Relaxed structures from a DFT study of an adatom of Mo on free-standing monolayer 2H-WSe2

They can include metastable forms and reference structures, such as a clean host or a free molecule. Learned potentials proposed many of the starting structures, and made any amorphous part.

A slab (MoSe72W36, charge -1, net moment 3 μB), relaxed in HSE06:
109
Lattice="19.7233 0 0 -9.8616 17.0809 0 0 0 19" pbc="T T F"
Se 3.285 7.593 7.147
Se 6.579 7.589 7.148
Se 4.928 10.44 7.147
Se 3.291 1.898 7.186
Se 6.572 1.896 7.174
Se 9.87 1.896 7.169
Se 13.169 1.897 7.194
Se 16.456 1.887 7.24
Se -1.641 4.716 7.211
Se 1.639 4.736 7.18
Se 4.934 4.736 7.163
Se 8.226 4.74 7.158
Se 11.516 4.738 7.17
Se 14.803 4.727 7.194
Se -3.287 7.586 7.171
Se -0.006 7.583 7.166
Se 9.87 7.587 7.158
Se 13.154 7.585 7.168
Se -4.934 10.442 7.167
Se -1.65 10.44 7.162
Se 1.638 10.442 7.152
Se 8.227 10.44 7.162
Se 11.506 10.441 7.174
Se -6.596 13.304 7.2
Se -3.302 13.294 7.175
Se -0.005 13.29 7.162
Se 3.291 13.294 7.166
Se 6.579 13.294 7.18
Se 9.864 13.281 7.185
Se -4.958 16.141 7.2
Se -1.649 16.133 7.168
Se 1.649 16.135 7.171
Se 4.957 16.144 7.211
Se 0.001 1.846 7.319
Se -8.281 16.169 7.312
Se 8.264 16.157 7.318
W 6.58 0 8.836
W 8.225 2.848 8.826
W 11.507 2.845 8.837
W 4.935 2.85 8.843
W -3.287 5.705 8.848
W 0.004 5.702 8.849
W 3.296 5.708 8.818
W 6.582 5.695 8.814
W 9.866 5.691 8.822
W 13.151 5.692 8.837
W -4.93 8.543 8.828
W -1.644 8.546 8.826
W 1.644 8.545 8.814
W 4.931 8.54 8.805
W 8.22 8.533 8.814
W 11.507 8.534 8.825
W -6.571 11.382 8.836
W -3.289 11.389 8.828
W -0.003 11.389 8.818
W 3.283 11.385 8.813
W 6.566 11.372 8.818
W 9.861 11.382 8.843
W -1.646 14.234 8.828
W 1.639 14.231 8.826
W 4.925 14.226 8.848
W -0.002 17.079 8.829
W 3.278 17.075 8.848
W 16.417 0.012 8.916
W 3.3 0.052 8.876
W 14.799 2.843 8.876
W 1.705 2.87 8.867
W 18.06 2.858 8.916
W -4.935 14.237 8.853
W 8.231 14.168 8.865
W 11.465 14.196 8.875
W 19.705 0.01 9.054
Se 6.588 1.903 10.493
Se 9.86 1.896 10.491
Se 13.134 1.894 10.513
Se 8.22 4.748 10.481
Se 11.502 4.747 10.492
Se -1.65 4.795 10.528
Se 1.675 4.79 10.503
Se 4.942 4.762 10.484
Se 14.789 4.759 10.513
Se -3.287 7.61 10.496
Se 0.007 7.611 10.49
Se 3.293 7.605 10.473
Se 6.573 7.592 10.471
Se 9.86 7.588 10.481
Se 13.149 7.594 10.49
Se -4.926 10.437 10.493
Se -1.641 10.443 10.485
Se 1.643 10.439 10.476
Se 4.923 10.427 10.473
Se 8.209 10.42 10.483
Se 11.508 10.424 10.493
Se 6.552 13.235 10.502
Se -6.573 13.265 10.51
Se -3.282 13.282 10.496
Se -0.003 13.281 10.485
Se 3.274 13.27 10.49
Se -4.912 16.14 10.51
Se -1.64 16.129 10.493
Se 1.628 16.122 10.496
Se 4.885 16.113 10.528
Se 3.317 1.923 10.55
Se 16.422 1.906 10.579
Se 9.855 13.246 10.55
Se 0.051 2.15 10.699
Se 8.029 15.965 10.698
Se -8.111 16.07 10.674
Mo 19.641 0.049 11.853

A slab (MoSe72W36, charge -1, net moment 1 μB), relaxed in HSE06:
109
Lattice="19.7233 0 0 -9.8616 17.0809 0 0 0 19" pbc="T T F"
Se 3.29 1.898 7.221
Se 6.569 1.898 7.205
Se 9.867 1.897 7.196
Se 13.167 1.897 7.215
Se -1.639 4.721 7.231
Se 1.64 4.733 7.214
Se 4.932 4.736 7.197
Se 8.222 4.741 7.189
Se 11.513 4.739 7.196
Se 14.802 4.729 7.215
Se -3.286 7.588 7.195
Se -0.003 7.583 7.196
Se 3.285 7.593 7.181
Se 6.577 7.589 7.183
Se 9.867 7.587 7.188
Se 13.153 7.586 7.194
Se -4.934 10.442 7.193
Se -1.649 10.441 7.19
Se 1.64 10.441 7.184
Se 4.928 10.44 7.181
Se 8.225 10.439 7.195
Se 11.503 10.441 7.202
Se -6.594 13.303 7.225
Se -3.304 13.295 7.205
Se -0.004 13.289 7.191
Se 3.294 13.293 7.197
Se 6.583 13.294 7.213
Se 9.863 13.279 7.216
Se -4.958 16.141 7.228
Se -1.649 16.133 7.195
Se 1.648 16.133 7.196
Se 4.956 16.141 7.233
Se 0.005 1.846 7.337
Se 16.453 1.888 7.25
Se -8.283 16.168 7.349
Se 8.269 16.154 7.341
W 6.58 5.694 8.848
W 1.644 8.545 8.846
W 4.93 8.541 8.84
W 8.22 8.533 8.847
W -0.002 11.389 8.849
W 3.284 11.385 8.846
W 6.581 0 8.864
W 16.422 0.021 8.926
W 3.302 0.053 8.906
W 8.223 2.848 8.855
W 11.508 2.846 8.861
W 14.8 2.843 8.895
W 1.699 2.861 8.899
W 4.933 2.85 8.877
W 18.056 2.853 8.925
W -3.289 5.704 8.869
W 0.003 5.7 8.876
W 3.295 5.708 8.852
W 9.865 5.691 8.851
W 13.151 5.692 8.861
W -4.929 8.542 8.854
W -1.644 8.545 8.853
W 11.507 8.533 8.853
W -6.571 11.381 8.862
W -3.289 11.388 8.855
W 6.566 11.373 8.851
W 9.86 11.381 8.875
W -4.939 14.238 8.881
W -1.645 14.235 8.856
W 1.64 14.232 8.854
W 4.929 14.229 8.876
W 8.24 14.175 8.896
W 11.465 14.189 8.903
W -0.001 17.078 8.855
W 3.279 17.077 8.87
W 19.702 0.019 9.076
Se 6.588 1.901 10.524
Se 9.862 1.896 10.517
Se 13.138 1.895 10.534
Se 8.221 4.747 10.512
Se 11.504 4.745 10.518
Se -1.655 4.785 10.546
Se 1.671 4.785 10.533
Se 4.94 4.762 10.518
Se 14.79 4.757 10.534
Se -3.287 7.606 10.52
Se 0.003 7.608 10.518
Se 3.291 7.605 10.508
Se 6.573 7.592 10.505
Se 9.861 7.587 10.511
Se 13.151 7.592 10.516
Se -4.926 10.435 10.519
Se -1.642 10.442 10.513
Se 1.642 10.44 10.508
Se 4.922 10.429 10.508
Se 8.208 10.42 10.516
Se 11.51 10.423 10.522
Se 6.557 13.241 10.531
Se -6.572 13.259 10.538
Se -3.284 13.282 10.523
Se -0.002 13.282 10.514
Se 3.276 13.274 10.519
Se -4.908 16.141 10.54
Se -1.638 16.129 10.521
Se 1.632 16.125 10.522
Se 4.894 16.123 10.546
Se 3.312 1.92 10.584
Se 16.427 1.904 10.597
Se 9.856 13.249 10.582
Se 0.033 2.141 10.739
Se 8.033 15.978 10.746
Se -8.068 16.038 10.756
Mo 19.679 0.028 11.819

A slab (MoSe72W36, charge -2, net moment 6 μB), relaxed in r2SCAN+rVV10:
109
Lattice="19.7951 0 0 -9.8975 17.143 0 0 0 19" pbc="T T F"
Se 3.3 1.903 6.803
Se 6.598 1.906 6.812
Se 9.898 1.902 6.792
Se 13.198 1.905 6.812
Se 16.495 1.903 6.803
Se -1.648 4.753 6.819
Se 1.649 4.753 6.818
Se 4.951 4.758 6.811
Se 8.247 4.759 6.804
Se 11.55 4.76 6.805
Se 14.845 4.758 6.811
Se -3.298 7.618 6.809
Se 0 7.613 6.797
Se 3.299 7.618 6.809
Se 6.598 7.618 6.792
Se 9.898 7.62 6.806
Se 13.197 7.618 6.793
Se -4.948 10.475 6.808
Se -1.651 10.474 6.807
Se 1.652 10.474 6.807
Se 4.949 10.475 6.808
Se 8.251 10.476 6.811
Se 11.545 10.475 6.81
Se -6.604 13.337 6.82
Se -3.303 13.334 6.797
Se 0 13.334 6.808
Se 3.303 13.334 6.798
Se 6.605 13.337 6.821
Se 9.898 13.332 6.805
Se -4.955 16.191 6.819
Se -1.649 16.188 6.808
Se 1.65 16.188 6.807
Se 4.956 16.192 6.82
Se 8.255 16.193 6.85
Se 0 1.895 6.852
Se -8.254 16.194 6.851
W 3.311 0.027 8.485
W 9.899 0.012 8.465
W 16.487 0.026 8.486
W 11.532 2.85 8.464
W 1.683 2.852 8.485
W 4.937 2.85 8.472
W 8.264 2.851 8.464
W 14.858 2.85 8.473
W 18.113 2.851 8.485
W 0.001 5.726 8.474
W 3.301 5.713 8.469
W 6.601 5.727 8.464
W 9.897 5.711 8.462
W 13.196 5.728 8.464
W 16.493 5.713 8.47
W -1.635 8.564 8.466
W 1.636 8.564 8.466
W 4.962 8.564 8.465
W 8.234 8.562 8.464
W 11.561 8.563 8.464
W 14.833 8.564 8.465
W -3.298 11.441 8.466
W 0 11.425 8.464
W 3.3 11.441 8.466
W 6.598 11.422 8.47
W 9.899 11.438 8.473
W 13.197 11.422 8.47
W -4.936 14.278 8.475
W -1.663 14.277 8.466
W 1.663 14.278 8.466
W 4.936 14.278 8.475
W 8.269 14.264 8.486
W 11.527 14.263 8.486
W -3.296 17.141 8.47
W 3.295 17.141 8.47
W 9.897 17.139 8.519
Se 6.606 1.908 10.125
Se 9.898 1.903 10.136
Se 13.19 1.907 10.126
Se -1.653 4.77 10.135
Se 1.654 4.771 10.135
Se 4.956 4.764 10.126
Se 8.249 4.761 10.122
Se 11.547 4.761 10.122
Se 14.84 4.764 10.127
Se -3.3 7.623 10.123
Se 0.001 7.621 10.139
Se 3.301 7.623 10.124
Se 6.599 7.617 10.136
Se 9.898 7.618 10.121
Se 13.197 7.617 10.136
Se -4.944 10.472 10.125
Se -1.65 10.474 10.123
Se 1.651 10.474 10.123
Se 4.945 10.471 10.125
Se 8.249 10.467 10.127
Se 11.547 10.467 10.128
Se -6.591 13.323 10.134
Se -3.296 13.33 10.139
Se 0 13.333 10.122
Se 3.296 13.33 10.14
Se 6.592 13.324 10.134
Se -4.937 16.188 10.135
Se -1.644 16.187 10.124
Se 1.645 16.187 10.125
Se 4.938 16.188 10.135
Se 0.001 1.944 10.161
Se 3.315 1.912 10.163
Se 16.481 1.911 10.162
Se 9.898 13.314 10.162
Se -8.212 16.17 10.163
Se 8.213 16.17 10.164
Mo 0.001 0.004 12.208

A slab (MoSe72W36, charge -2, net moment 2 μB), relaxed in r2SCAN+rVV10:
109
Lattice="19.7951 0 0 -9.8975 17.143 0 0 0 19" pbc="T T F"
Se 3.297 1.903 7.199
Se 6.587 1.906 7.188
Se 9.898 1.905 7.176
Se 13.208 1.906 7.188
Se 16.497 1.904 7.198
Se -1.643 4.741 7.204
Se 1.644 4.741 7.204
Se 4.944 4.751 7.189
Se 8.246 4.761 7.176
Se 11.549 4.761 7.175
Se 14.851 4.751 7.189
Se -3.296 7.617 7.174
Se 0 7.609 7.181
Se 3.296 7.617 7.174
Se 6.598 7.619 7.176
Se 9.897 7.621 7.176
Se 13.197 7.619 7.176
Se -4.949 10.479 7.173
Se -1.649 10.476 7.172
Se 1.65 10.476 7.172
Se 4.949 10.479 7.174
Se 8.254 10.486 7.189
Se 11.541 10.485 7.188
Se -6.613 13.349 7.203
Se -3.307 13.338 7.18
Se 0 13.333 7.172
Se 3.308 13.338 7.181
Se 6.613 13.349 7.204
Se 9.897 13.336 7.199
Se -4.969 16.195 7.203
Se -1.652 16.189 7.174
Se 1.653 16.189 7.174
Se 4.969 16.195 7.203
Se 0 1.851 7.315
Se -8.293 16.217 7.313
Se 8.295 16.218 7.315
W 8.25 2.858 8.841
W 11.545 2.859 8.842
W -3.3 5.724 8.846
W 3.3 5.724 8.847
W 6.6 5.716 8.842
W 9.898 5.714 8.839
W 13.194 5.715 8.842
W -4.946 8.573 8.837
W -1.648 8.575 8.839
W 1.648 8.575 8.839
W 4.946 8.573 8.838
W 8.248 8.569 8.842
W 11.547 8.569 8.841
W -6.59 11.422 8.846
W -3.295 11.428 8.839
W 0 11.428 8.837
W 3.295 11.427 8.839
W 6.59 11.423 8.847
W -1.647 14.282 8.839
W 1.647 14.283 8.839
W -3.289 17.139 8.846
W 0 17.14 8.837
W 3.29 17.139 8.846
W 3.319 0.045 8.885
W 16.475 0.047 8.885
W 1.699 2.851 8.886
W 4.941 2.852 8.867
W 14.854 2.852 8.867
W 18.095 2.85 8.885
W 0 5.717 8.861
W 9.898 11.438 8.867
W 8.277 14.246 8.885
W 11.516 14.246 8.884
W -4.946 14.284 8.86
W 4.947 14.284 8.861
W 0.003 -0.001 9.043
Se 6.608 1.903 10.513
Se 9.898 1.902 10.503
Se 13.187 1.903 10.513
Se -1.666 4.783 10.523
Se 1.666 4.784 10.524
Se 4.952 4.77 10.513
Se 8.249 4.763 10.504
Se 11.545 4.763 10.505
Se 14.843 4.771 10.513
Se -3.299 7.629 10.507
Se 0 7.629 10.51
Se 3.299 7.629 10.507
Se 6.596 7.62 10.503
Se 9.898 7.617 10.504
Se 13.199 7.62 10.503
Se -4.94 10.471 10.506
Se -1.647 10.478 10.503
Se 1.647 10.478 10.504
Se 4.94 10.471 10.507
Se 8.242 10.469 10.513
Se 11.554 10.468 10.513
Se -6.588 13.308 10.522
Se -3.29 13.328 10.51
Se 0 13.33 10.503
Se 3.291 13.328 10.51
Se 6.588 13.308 10.524
Se -4.921 16.193 10.522
Se -1.641 16.185 10.506
Se 1.641 16.185 10.507
Se 4.922 16.194 10.523
Se 3.312 1.912 10.581
Se 16.482 1.912 10.581
Se 9.898 13.319 10.58
Se 8.077 16.093 10.75
Se 0 2.102 10.751
Se -8.073 16.09 10.751
Mo -9.893 17.141 11.828

A slab (MoSe72W36, charge -2, net moment 6 μB), relaxed in r2SCAN+rVV10:
109
Lattice="19.7951 0 0 -9.8975 17.143 0 0 0 19" pbc="T T F"
Se -0.005 1.901 6.705
Se 3.293 1.908 6.711
Se 6.595 1.902 6.691
Se 9.893 1.905 6.705
Se 13.192 1.903 6.693
Se 16.493 1.905 6.723
Se -1.655 4.757 6.713
Se 1.648 4.761 6.702
Se 4.944 4.761 6.701
Se 8.245 4.761 6.696
Se 11.542 4.761 6.703
Se 14.843 4.761 6.702
Se -3.303 7.615 6.697
Se -0.006 7.617 6.71
Se 3.295 7.617 6.692
Se 6.594 7.619 6.702
Se 9.893 7.617 6.69
Se 13.192 7.621 6.705
Se -4.954 10.476 6.703
Se -1.652 10.475 6.7
Se 1.644 10.475 6.703
Se 4.946 10.475 6.699
Se 8.243 10.476 6.702
Se 11.545 10.476 6.698
Se -6.604 13.334 6.697
Se -3.305 13.334 6.706
Se -0.005 13.331 6.693
Se 3.296 13.338 6.71
Se 6.594 13.331 6.693
Se 9.892 13.335 6.71
Se -8.257 16.192 6.712
Se -4.954 16.19 6.704
Se -1.655 16.189 6.703
Se 1.65 16.191 6.703
Se 4.948 16.192 6.711
Se 8.247 16.192 6.713
W -0.005 0.007 8.376
W 6.592 0.009 8.362
W 13.192 0.011 8.367
W -1.635 2.853 8.376
W 1.634 2.863 8.364
W 4.962 2.854 8.361
W 8.23 2.858 8.359
W 11.555 2.851 8.361
W 14.817 2.861 8.363
W 0.003 5.705 8.367
W 3.295 5.723 8.361
W 6.599 5.708 8.358
W 9.889 5.722 8.358
W 13.196 5.711 8.361
W 16.487 5.721 8.367
W -4.94 8.568 8.362
W -1.668 8.572 8.363
W 1.659 8.566 8.362
W 4.933 8.57 8.359
W 8.256 8.565 8.358
W 11.528 8.572 8.359
W -3.299 11.423 8.362
W -0.008 11.436 8.362
W 3.299 11.423 8.361
W 6.591 11.435 8.361
W 9.898 11.42 8.361
W 13.19 11.435 8.362
W -8.24 14.283 8.367
W -4.965 14.284 8.363
W -1.642 14.28 8.362
W 1.629 14.286 8.363
W 4.963 14.281 8.367
W 8.226 14.279 8.363
W -6.601 17.138 8.367
W -0.001 17.137 8.361
W 6.599 17.133 8.376
Se 3.299 1.91 10.02
Se 6.597 1.904 10.03
Se 9.891 1.906 10.016
Se 13.186 1.905 10.036
Se 16.49 1.906 10.034
Se -1.655 4.766 10.031
Se 1.653 4.766 10.029
Se 4.947 4.762 10.019
Se 8.246 4.762 10.021
Se 11.539 4.762 10.017
Se 14.838 4.764 10.027
Se -3.305 7.619 10.032
Se -0.004 7.621 10.018
Se 3.297 7.619 10.029
Se 6.595 7.619 10.015
Se 9.892 7.617 10.027
Se 13.19 7.622 10.016
Se -4.954 10.475 10.02
Se -1.652 10.476 10.024
Se 1.644 10.475 10.019
Se 4.946 10.473 10.021
Se 8.243 10.472 10.018
Se 11.545 10.474 10.023
Se -6.602 13.33 10.032
Se -3.303 13.333 10.019
Se -0.006 13.331 10.031
Se 3.294 13.334 10.017
Se 6.593 13.324 10.036
Se 9.892 13.329 10.02
Se -8.249 16.187 10.033
Se -4.949 16.19 10.024
Se -1.655 16.189 10.019
Se 1.646 16.19 10.024
Se 4.94 16.187 10.031
Se 8.247 16.188 10.044
Se -0.002 1.903 10.052
Mo 18.118 0.955 12.31

A slab (MoSe72W36, charge -2, net moment 4 μB), relaxed in r2SCAN+rVV10:
109
Lattice="19.7951 0 0 -9.8975 17.143 0 0 0 19" pbc="T T F"
Se -0.002 1.9 6.697
Se 3.298 1.907 6.706
Se 6.598 1.901 6.686
Se 9.897 1.904 6.702
Se 13.194 1.902 6.687
Se 16.497 1.905 6.718
Se -1.651 4.756 6.706
Se 1.652 4.759 6.701
Se 4.948 4.759 6.697
Se 8.25 4.76 6.696
Se 11.546 4.759 6.698
Se 14.848 4.759 6.701
Se -3.3 7.613 6.69
Se -0.002 7.616 6.706
Se 3.298 7.617 6.686
Se 6.598 7.619 6.699
Se 9.897 7.616 6.684
Se 13.197 7.62 6.702
Se -4.951 10.474 6.699
Se -1.649 10.474 6.699
Se 1.647 10.474 6.699
Se 4.949 10.474 6.698
Se 8.246 10.475 6.698
Se 11.549 10.475 6.698
Se -6.602 13.333 6.691
Se -3.301 13.334 6.703
Se -0.002 13.33 6.688
Se 3.3 13.336 6.706
Se 6.597 13.329 6.686
Se 9.895 13.334 6.706
Se -8.253 16.191 6.706
Se -4.951 16.19 6.703
Se -1.652 16.188 6.699
Se 1.654 16.189 6.703
Se 4.951 16.19 6.706
Se 8.251 16.19 6.712
W 0.004 0.011 8.371
W 6.599 0.011 8.359
W 13.199 0.014 8.363
W -1.629 2.853 8.371
W 1.636 2.854 8.36
W 4.967 2.853 8.358
W 8.232 2.852 8.356
W 11.56 2.851 8.358
W 14.818 2.853 8.359
W -3.299 5.722 8.363
W 0.002 5.705 8.363
W 3.302 5.726 8.358
W 6.599 5.709 8.355
W 9.897 5.724 8.355
W 13.196 5.71 8.358
W -4.935 8.566 8.358
W -1.667 8.566 8.36
W 1.664 8.566 8.358
W 4.933 8.565 8.356
W 8.262 8.565 8.355
W 11.53 8.565 8.356
W -6.599 11.438 8.358
W -3.3 11.423 8.358
W -0.001 11.438 8.358
W 3.298 11.422 8.358
W 6.598 11.437 8.358
W 9.898 11.42 8.358
W -8.236 14.283 8.363
W -4.965 14.279 8.36
W -1.637 14.28 8.358
W 1.631 14.279 8.359
W 4.969 14.279 8.363
W 8.226 14.271 8.359
W -6.601 17.139 8.364
W -0.001 17.137 8.358
W 6.598 17.134 8.371
Se 3.304 1.909 10.017
Se 6.6 1.903 10.029
Se 9.895 1.905 10.013
Se 13.189 1.904 10.035
Se 16.495 1.906 10.029
Se -1.651 4.764 10.028
Se 1.657 4.763 10.022
Se 4.95 4.761 10.017
Se 8.25 4.761 10.015
Se 11.543 4.761 10.016
Se 14.843 4.762 10.021
Se -3.301 7.617 10.031
Se 0 7.62 10.015
Se 3.3 7.618 10.028
Se 6.599 7.619 10.011
Se 9.896 7.616 10.027
Se 13.195 7.62 10.013
Se -4.951 10.474 10.018
Se -1.649 10.475 10.018
Se 1.648 10.474 10.017
Se 4.949 10.472 10.016
Se 8.246 10.472 10.016
Se 11.548 10.473 10.017
Se -6.6 13.33 10.03
Se -3.3 13.333 10.015
Se -0.003 13.33 10.03
Se 3.298 13.333 10.014
Se 6.596 13.323 10.035
Se 9.895 13.329 10.016
Se -8.246 16.187 10.03
Se -4.946 16.189 10.019
Se -1.652 16.188 10.018
Se 1.65 16.188 10.018
Se 4.943 16.186 10.028
Se 8.25 16.188 10.035
Se 0.001 1.902 10.05
Mo 18.125 0.946 12.316

A slab (MoSe72W36, charge -2, net moment 6 μB), relaxed in r2SCAN+rVV10:
109
Lattice="19.7951 0 0 -9.8975 17.143 0 0 0 19" pbc="T T F"
Se -0.002 1.901 6.706
Se 3.294 1.907 6.711
Se 6.595 1.902 6.693
Se 9.893 1.905 6.705
Se 13.194 1.903 6.695
Se 16.495 1.905 6.723
Se -1.653 4.757 6.713
Se 1.649 4.762 6.701
Se 4.945 4.761 6.703
Se 8.246 4.761 6.696
Se 11.543 4.761 6.703
Se 14.845 4.762 6.701
Se -3.301 7.616 6.698
Se -0.005 7.617 6.71
Se 3.297 7.618 6.694
Se 6.595 7.619 6.703
Se 9.895 7.617 6.691
Se 13.193 7.621 6.706
Se -4.952 10.476 6.704
Se -1.651 10.476 6.701
Se 1.645 10.476 6.704
Se 4.947 10.475 6.699
Se 8.244 10.476 6.702
Se 11.547 10.477 6.699
Se -6.603 13.334 6.698
Se -3.303 13.334 6.707
Se -0.003 13.332 6.695
Se 3.297 13.337 6.71
Se 6.596 13.331 6.695
Se 9.893 13.335 6.71
Se -8.255 16.192 6.712
Se -4.953 16.191 6.704
Se -1.654 16.19 6.704
Se 1.651 16.191 6.703
Se 4.949 16.192 6.711
Se 8.248 16.192 6.712
W -0.004 0.006 8.376
W 6.593 0.008 8.362
W 13.192 0.01 8.367
W -1.633 2.853 8.376
W 1.636 2.866 8.364
W 4.962 2.854 8.362
W 8.231 2.859 8.36
W 11.555 2.852 8.362
W 14.82 2.863 8.363
W 0.005 5.705 8.367
W 3.295 5.723 8.362
W 6.6 5.709 8.359
W 9.89 5.721 8.359
W 13.198 5.71 8.362
W 16.488 5.72 8.367
W -4.94 8.568 8.362
W -1.666 8.574 8.364
W 1.66 8.567 8.362
W 4.936 8.571 8.359
W 8.257 8.566 8.359
W 11.53 8.573 8.36
W -3.298 11.423 8.362
W -0.006 11.435 8.362
W 3.301 11.422 8.362
W 6.592 11.434 8.361
W 9.9 11.419 8.361
W 13.19 11.435 8.362
W -8.239 14.284 8.368
W -4.963 14.286 8.364
W -1.641 14.281 8.362
W 1.632 14.287 8.363
W 4.963 14.281 8.367
W 8.228 14.281 8.363
W -6.6 17.138 8.368
W 0 17.137 8.362
W 6.6 17.133 8.376
Se 3.299 1.91 10.019
Se 6.597 1.904 10.03
Se 9.891 1.906 10.017
Se 13.188 1.906 10.035
Se 16.492 1.907 10.034
Se -1.653 4.766 10.03
Se 1.654 4.767 10.029
Se 4.948 4.763 10.018
Se 8.246 4.762 10.022
Se 11.541 4.763 10.018
Se 14.84 4.765 10.028
Se -3.303 7.619 10.031
Se -0.003 7.621 10.018
Se 3.299 7.619 10.028
Se 6.596 7.619 10.015
Se 9.894 7.617 10.027
Se 13.191 7.622 10.016
Se -4.953 10.476 10.02
Se -1.651 10.477 10.025
Se 1.646 10.476 10.019
Se 4.947 10.473 10.022
Se 8.244 10.473 10.018
Se 11.546 10.474 10.024
Se -6.6 13.33 10.031
Se -3.302 13.334 10.019
Se -0.004 13.331 10.03
Se 3.295 13.334 10.017
Se 6.595 13.324 10.035
Se 9.894 13.329 10.019
Se -8.248 16.188 10.033
Se -4.949 16.19 10.025
Se -1.654 16.19 10.02
Se 1.647 16.191 10.025
Se 4.941 16.187 10.031
Se 8.248 16.189 10.044
Se 0.001 1.903 10.051
Mo 18.125 0.954 12.309

A slab (MoSe72W36, charge -2, net moment 2 μB), relaxed in HSE06:
109
Lattice="19.7233 0 0 -9.8616 17.0809 0 0 0 19" pbc="T T F"
Se 3.287 1.898 7.19
Se 6.563 1.9 7.184
Se 9.861 1.898 7.173
Se 13.159 1.9 7.185
Se 16.435 1.899 7.19
Se -1.639 4.724 7.199
Se 1.637 4.724 7.199
Se 4.926 4.735 7.184
Se 8.216 4.744 7.172
Se 11.506 4.744 7.173
Se 14.796 4.735 7.185
Se -3.286 7.59 7.17
Se -0.001 7.582 7.176
Se 3.284 7.59 7.169
Se 6.574 7.592 7.172
Se 9.861 7.593 7.172
Se 13.148 7.592 7.173
Se -4.932 10.442 7.169
Se -1.644 10.439 7.168
Se 1.643 10.439 7.168
Se 4.93 10.442 7.169
Se 8.224 10.447 7.184
Se 11.498 10.447 7.185
Se -6.591 13.301 7.199
Se -3.297 13.291 7.176
Se -0.001 13.286 7.168
Se 3.296 13.291 7.176
Se 6.589 13.301 7.199
Se 9.861 13.285 7.19
Se -4.953 16.138 7.199
Se -1.647 16.131 7.169
Se 1.646 16.131 7.17
Se 4.951 16.138 7.199
Se -0.001 1.839 7.31
Se -8.272 16.163 7.312
Se 8.271 16.163 7.312
W 8.22 2.849 8.834
W 11.502 2.849 8.835
W -3.29 5.704 8.838
W 3.289 5.704 8.837
W 6.576 5.695 8.834
W 9.861 5.694 8.832
W 13.146 5.695 8.835
W -4.929 8.543 8.83
W -1.643 8.544 8.831
W 1.642 8.544 8.831
W 4.927 8.543 8.829
W 8.218 8.538 8.834
W 11.504 8.538 8.834
W -6.567 11.381 8.838
W -3.285 11.387 8.831
W -0.001 11.388 8.829
W 3.284 11.387 8.831
W 6.566 11.381 8.837
W -1.642 14.232 8.831
W 1.641 14.232 8.831
W -3.278 17.078 8.838
W -0.001 17.078 8.83
W 3.277 17.078 8.838
W 3.305 0.052 8.873
W 16.417 0.052 8.874
W 1.697 2.837 8.873
W 4.922 2.843 8.859
W 14.8 2.843 8.859
W 18.025 2.837 8.874
W -0.001 5.696 8.852
W 9.861 11.396 8.859
W -4.93 14.234 8.852
W 4.929 14.233 8.852
W 8.253 14.192 8.873
W 11.469 14.192 8.874
W -0.001 0.003 9.05
Se 6.583 1.896 10.501
Se 9.861 1.895 10.492
Se 13.139 1.896 10.501
Se 8.219 4.746 10.494
Se 11.503 4.746 10.494
Se -1.661 4.763 10.508
Se 1.659 4.762 10.507
Se 4.933 4.754 10.501
Se 14.789 4.754 10.501
Se -3.287 7.601 10.495
Se -0.001 7.601 10.498
Se 3.286 7.601 10.494
Se 6.571 7.593 10.491
Se 9.861 7.59 10.494
Se 13.151 7.593 10.492
Se -4.924 10.435 10.495
Se -1.642 10.44 10.491
Se 1.641 10.44 10.491
Se 4.922 10.435 10.494
Se 8.211 10.432 10.501
Se 11.511 10.432 10.501
Se -6.568 13.263 10.508
Se -3.281 13.281 10.498
Se -0.001 13.283 10.491
Se 3.279 13.281 10.498
Se 6.567 13.262 10.508
Se -4.909 16.138 10.508
Se -1.637 16.128 10.495
Se 1.636 16.127 10.495
Se 4.907 16.138 10.508
Se 3.298 1.905 10.569
Se 16.424 1.905 10.57
Se 9.861 13.272 10.569
Se -0.001 2.091 10.737
Se -8.053 16.036 10.738
Se 8.051 16.035 10.738
Mo -0.001 0.001 11.832
